Relaxed structures from a DFT study of the reaction N-SiH(NMe2)2* + H → N-SiH(NMe2)(NMeCH2)* + H2 (hydrogen abstraction by a radical; following N-H* + SiH(NMe2)3 → N-SiH(NMe2)2* + HNMe2; the grafted Si is bonded to one NH of the surface) on β-Si3N4(0001) with 6.0 NH2 and 6.0 NH per nm²

They can include metastable forms and reference structures, such as a clean host or a free molecule. Learned potentials proposed many of the starting structures, and made any amorphous part.

A slab (C4H56N71Si46, net moment 1 μB), relaxed in r2SCAN+rVV10 with the first 60 atoms held:
177
Lattice="13.1581 0 0 -6.5791 11.3953 0 0 0 27.5" pbc="T T F"
H 10.907 0.976 6
H 6.859 1.361 6
H 1.971 1.461 6
H 4.328 4.775 6
H 0.28 5.159 6
H 8.55 5.26 6
H -2.251 8.573 6
H 6.859 8.958 6
H 1.971 9.058 6
H 4.546 1.866 6.36
H -0.657 2.727 6.36
H 9.268 3.005 6.359
H -2.033 5.664 6.36
H 5.922 6.525 6.36
H 2.69 6.803 6.359
H 4.546 9.463 6.36
H -0.657 10.323 6.36
H -3.89 10.602 6.359
N 8.772 0 7.197
Si 10.487 0.212 7.197
Si 7.731 1.378 7.197
Si 1.52 2.207 7.197
N -0.203 2.392 7.197
N 4.609 2.426 7.197
N 8.752 2.779 7.197
N 2.193 3.798 7.197
Si 3.908 4.011 7.197
Si 1.152 5.177 7.197
Si 8.099 6.006 7.197
N -1.97 6.225 7.197
N 6.376 6.19 7.197
N 2.173 6.577 7.197
N -4.386 7.597 7.197
Si -2.672 7.809 7.197
Si 7.731 8.975 7.197
Si 1.52 9.804 7.197
N -0.203 9.989 7.197
N 4.609 10.023 7.197
N -4.406 10.375 7.197
N 4.386 0 8.649
N 10.985 1.02 8.649
N 1.97 1.372 8.649
N 6.782 1.406 8.649
Si 5.059 1.591 8.649
Si -1.152 2.42 8.649
Si 9.251 3.586 8.649
N -2.193 3.798 8.649
N 4.406 4.818 8.649
N 0.203 5.205 8.649
N 8.549 5.171 8.649
Si -1.52 5.39 8.649
Si 5.427 6.218 8.649
Si 2.672 7.384 8.649
N 4.386 7.597 8.649
N -2.173 8.617 8.649
N 1.97 8.969 8.649
N 6.782 9.003 8.649
Si 5.059 9.188 8.649
Si -1.152 10.017 8.649
Si -3.908 11.183 8.649
Si 10.492 0.201 10.102
Si 7.738 1.389 10.102
Si 1.505 2.208 10.102
N -0.22 2.393 10.096
N 4.616 2.413 10.094
N 8.761 2.791 10.094
N 2.192 3.799 10.131
Si 3.914 3.998 10.101
Si 1.159 5.189 10.102
Si 8.086 6.007 10.102
N -1.961 6.212 10.096
N 6.36 6.19 10.095
N 2.183 6.59 10.095
N -4.386 7.597 10.13
Si -2.665 7.797 10.102
Si 7.738 8.987 10.101
Si 1.505 9.802 10.106
N -0.219 9.988 10.095
N 4.615 10.009 10.096
N -4.4 10.39 10.094
N 2.192 11.393 10.131
N 4.383 0.002 11.643
N 10.989 1.002 11.557
N 1.95 1.377 11.556
N 6.794 1.422 11.554
Si 5.076 1.585 11.554
Si -1.164 2.407 11.558
Si 9.247 3.602 11.556
N 4.412 4.799 11.556
N 0.218 5.222 11.558
N 8.534 5.176 11.555
Si -1.504 5.388 11.559
Si 5.419 6.204 11.557
Si 2.67 7.398 11.555
N -2.169 8.6 11.554
N 1.945 8.967 11.567
N 6.795 9.016 11.555
Si 5.076 9.184 11.556
Si -1.168 10.007 11.555
Si -3.914 11.201 11.554
N -2.191 3.8 11.651
N 4.388 7.596 11.654
N -0.158 2.415 12.94
N 4.568 2.448 12.939
N 8.751 2.728 12.936
N 6.425 6.216 12.939
N -2.01 6.257 12.94
N 2.198 6.508 12.944
N -0.167 10.028 12.936
N 4.559 10.053 12.936
N -4.407 10.326 12.936
Si 10.469 0.231 13.021
Si 7.719 1.367 13.02
Si 1.536 2.204 13.022
Si 3.9 4.015 13.016
Si 1.145 5.154 13.019
Si 8.122 6.007 13.019
Si -2.678 7.829 13.023
Si 7.728 8.961 13.014
Si 1.524 9.816 13.025
N 8.766 0.003 13.172
N 2.195 3.794 13.182
N -4.385 7.598 13.179
H 4.161 1.814 13.626
H 9.501 2.688 13.624
H -0.505 3.081 13.63
H -2.419 5.626 13.628
H 2.993 6.384 13.575
H 6.089 6.899 13.617
H 4.176 9.423 13.636
H -3.645 10.278 13.613
H -0.519 10.688 13.628
H 1.897 7.927 14.241
N 10.9 1.122 14.435
N 6.732 1.297 14.433
N 2.101 1.377 14.429
N 4.335 4.93 14.419
N 0.147 5.094 14.427
N 8.683 5.179 14.428
N -2.262 8.738 14.423
N 1.993 8.929 14.436
N 6.728 8.893 14.423
H 1.796 0.425 14.57
H 11.876 1.317 14.601
H 6.079 2.047 14.6
H 8.369 4.231 14.574
H 5.314 5.137 14.556
H -0.509 5.85 14.565
H -1.3 8.965 14.629
H 6.085 9.657 14.576
H 10.424 0.826 15.276
H 7.232 1.034 15.272
H 2.051 1.914 15.284
H 3.897 4.622 15.276
H 0.644 4.878 15.28
H 8.644 5.72 15.28
H -2.775 8.516 15.263
H 7.219 8.653 15.273
H 4.209 7.931 15.416
Si 1.804 9.347 16.077
H 1.929 10.827 16.204
C 4.19 7.946 16.504
H -1.055 7.376 16.589
H 0.653 6.971 16.845
N 0.25 9.023 16.805
H 4.386 6.924 16.855
H 5.022 8.577 16.854
H -0.432 11.031 16.887
N 2.913 8.417 16.996
C -0.143 7.662 17.126
C -0.635 10.014 17.186
H -1.633 9.727 17.487
H -0.33 7.552 18.202
C 2.839 8.402 18.444
H 2.931 7.377 18.828
H 1.886 8.808 18.786
H 3.644 8.995 18.899

A slab (C4H56N71Si46, net moment 1 μB), relaxed in r2SCAN+rVV10 with the first 60 atoms held:
177
Lattice="13.1581 0 0 -6.5791 11.3953 0 0 0 27.5" pbc="T T F"
H 10.907 0.976 6
H 6.859 1.361 6
H 1.971 1.461 6
H 4.328 4.775 6
H 0.28 5.159 6
H 8.55 5.26 6
H -2.251 8.573 6
H 6.859 8.958 6
H 1.971 9.058 6
H 4.546 1.866 6.36
H -0.657 2.727 6.36
H 9.268 3.005 6.359
H -2.033 5.664 6.36
H 5.922 6.525 6.36
H 2.69 6.803 6.359
H 4.546 9.463 6.36
H -0.657 10.323 6.36
H -3.89 10.602 6.359
N 8.772 0 7.197
Si 10.487 0.212 7.197
Si 7.731 1.378 7.197
Si 1.52 2.207 7.197
N -0.203 2.392 7.197
N 4.609 2.426 7.197
N 8.752 2.779 7.197
N 2.193 3.798 7.197
Si 3.908 4.011 7.197
Si 1.152 5.177 7.197
Si 8.099 6.006 7.197
N -1.97 6.225 7.197
N 6.376 6.19 7.197
N 2.173 6.577 7.197
N -4.386 7.597 7.197
Si -2.672 7.809 7.197
Si 7.731 8.975 7.197
Si 1.52 9.804 7.197
N -0.203 9.989 7.197
N 4.609 10.023 7.197
N -4.406 10.375 7.197
N 4.386 0 8.649
N 10.985 1.02 8.649
N 1.97 1.372 8.649
N 6.782 1.406 8.649
Si 5.059 1.591 8.649
Si -1.152 2.42 8.649
Si 9.251 3.586 8.649
N -2.193 3.798 8.649
N 4.406 4.818 8.649
N 0.203 5.205 8.649
N 8.549 5.171 8.649
Si -1.52 5.39 8.649
Si 5.427 6.218 8.649
Si 2.672 7.384 8.649
N 4.386 7.597 8.649
N -2.173 8.617 8.649
N 1.97 8.969 8.649
N 6.782 9.003 8.649
Si 5.059 9.188 8.649
Si -1.152 10.017 8.649
Si -3.908 11.183 8.649
Si 10.492 0.201 10.103
Si 7.738 1.39 10.102
Si 1.505 2.208 10.102
N -0.22 2.392 10.096
N 4.616 2.413 10.094
N 8.761 2.791 10.094
N 2.193 3.799 10.131
Si 3.914 3.998 10.101
Si 1.159 5.189 10.102
Si 8.086 6.007 10.102
N -1.961 6.212 10.096
N 6.36 6.19 10.095
N 2.183 6.59 10.095
N -4.386 7.597 10.13
Si -2.665 7.797 10.102
Si 7.738 8.987 10.101
Si 1.505 9.802 10.105
N -0.219 9.988 10.095
N 4.615 10.009 10.096
N -4.401 10.39 10.094
N 2.192 11.393 10.131
N 4.382 0.002 11.643
N 10.989 1.002 11.558
N 1.95 1.378 11.556
N 6.794 1.422 11.554
Si 5.076 1.586 11.554
Si -1.164 2.407 11.558
Si 9.248 3.602 11.556
N 4.411 4.799 11.556
N 0.218 5.222 11.558
N 8.534 5.176 11.555
Si -1.504 5.387 11.558
Si 5.419 6.204 11.557
Si 2.67 7.398 11.555
N -2.17 8.6 11.555
N 1.945 8.967 11.566
N 6.795 9.016 11.555
Si 5.076 9.184 11.556
Si -1.168 10.007 11.555
Si -3.914 11.201 11.554
N -2.191 3.8 11.651
N 4.388 7.596 11.654
N -0.159 2.415 12.941
N 4.567 2.448 12.939
N 8.752 2.727 12.936
N 6.425 6.216 12.939
N -2.01 6.257 12.94
N 2.197 6.509 12.944
N -0.167 10.028 12.936
N 4.559 10.052 12.936
N -4.406 10.326 12.935
Si 10.47 0.23 13.022
Si 7.719 1.368 13.02
Si 1.536 2.204 13.022
Si 3.9 4.015 13.016
Si 1.145 5.154 13.02
Si 8.121 6.007 13.019
Si -2.679 7.828 13.022
Si 7.728 8.961 13.014
Si 1.523 9.817 13.024
N 8.766 0.002 13.172
N 2.195 3.794 13.183
N -4.385 7.598 13.179
H 4.16 1.814 13.626
H 9.502 2.688 13.625
H -0.505 3.081 13.631
H -2.419 5.625 13.628
H 2.993 6.385 13.575
H 6.089 6.898 13.618
H 4.177 9.422 13.636
H -3.645 10.278 13.613
H -0.52 10.686 13.629
H 1.893 7.928 14.244
N 10.9 1.118 14.437
N 6.733 1.299 14.433
N 2.1 1.376 14.429
N 4.335 4.93 14.419
N 0.147 5.095 14.428
N 8.682 5.179 14.428
N -2.261 8.736 14.424
N 1.991 8.93 14.436
N 6.728 8.893 14.423
H 1.795 0.424 14.568
H 11.877 1.314 14.601
H 6.077 2.049 14.595
H 8.368 4.23 14.574
H 5.315 5.135 14.556
H -0.508 5.851 14.567
H -1.299 8.959 14.63
H 6.085 9.657 14.576
H 10.43 0.815 15.279
H 7.234 1.045 15.273
H 2.05 1.911 15.284
H 3.897 4.621 15.275
H 0.644 4.876 15.28
H 8.642 5.719 15.28
H -2.775 8.509 15.263
H 7.22 8.653 15.273
H 4.198 7.912 15.415
Si 1.81 9.361 16.074
H 1.935 10.841 16.192
C 4.192 7.953 16.503
H -1.056 7.398 16.639
H 5.031 8.587 16.828
N 0.257 9.043 16.808
H 4.387 6.938 16.875
H 0.656 6.99 16.864
H -0.419 11.052 16.873
N 2.923 8.44 16.998
C -0.131 7.686 17.154
C -0.628 10.038 17.177
H -1.633 9.753 17.458
H -0.295 7.59 18.234
C 2.866 8.466 18.447
H 1.916 8.879 18.788
H 2.966 7.453 18.859
H 3.675 9.075 18.874
